Relaxed crystal structures

MgAl3 (P3m1), relaxed in r2SCAN:
{"group": "P3m1", "cell": {"a": 5.379, "c": 8.597}, "sites": [["Al", "1b", "1/3", "2/3", 0.075], ["Mg", "1b", "1/3", "2/3", 0.4386], ["Mg", "1c", "2/3", "1/3", 0.5734], ["Mg", "1c", "2/3", "1/3", 0.9471], ["Al", "1a", 0, 0, 0.0095], ["Al", "1a", 0, 0, 0.5084], ["Al", "3d", 0.8292, 0.1708, 0.2559], ["Al", "3d", 0.1708, 0.8292, 0.7619]]}

Al3B (R-3m), relaxed in r2SCAN:
{"group": "R-3m", "cell": {"a": 2.928, "c": 43.571}, "sites": [["B", "6c", 0, 0, 0.3323], ["Al", "6c", 0, 0, 0.0383], ["Al", "6c", 0, 0, 0.4226], ["Al", "6c", 0, 0, 0.1925]]}

NaAl3 (R-3m), relaxed in r2SCAN:
{"group": "R-3m", "cell": {"a": 5.662, "c": 26.155}, "sites": [["Na", "3a", 0, 0, 0], ["Na", "6c", 0, 0, 0.1422], ["Al", "3b", 0, 0, 0.5], ["Al", "6c", 0, 0, 0.3347], ["Al", "18h", 0.5033, 0.4967, 0.0829]]}

MgAl3 (P4/mmm), relaxed in r2SCAN:
{"group": "P4/mmm", "cell": {"a": 2.908, "c": 8.206}, "sites": [["Mg", "1a", 0, 0, 0], ["Al", "2h", 0.5, 0.5, 0.2647], ["Al", "1b", 0, 0, 0.5]]}

Al3Si (Pm-3m), relaxed in PBEsol:
{"group": "Pm-3m", "cell": {"a": 3.965}, "sites": [["Si", "1a", 0, 0, 0], ["Al", "3c", 0, 0.5, 0.5]]}

Al3B (P-3m1), relaxed in r2SCAN:
{"group": "P-3m1", "cell": {"a": 2.928, "c": 43.444}, "sites": [["B", "2d", "1/3", "2/3", -0.0001], ["B", "2d", "1/3", "2/3", 0.075], ["B", "2d", "1/3", "2/3", 0.9243], ["Al", "2c", 0, 0, 0.038], ["Al", "2c", 0, 0, 0.1147], ["Al", "2d", "1/3", "2/3", 0.1656], ["Al", "2d", "1/3", "2/3", 0.7829], ["Al", "2c", 0, 0, 0.2685], ["Al", "2d", "1/3", "2/3", 0.32], ["Al", "2d", "1/3", "2/3", 0.6287], ["Al", "2c", 0, 0, 0.4228], ["Al", "2d", "1/3", "2/3", 0.4743]]}
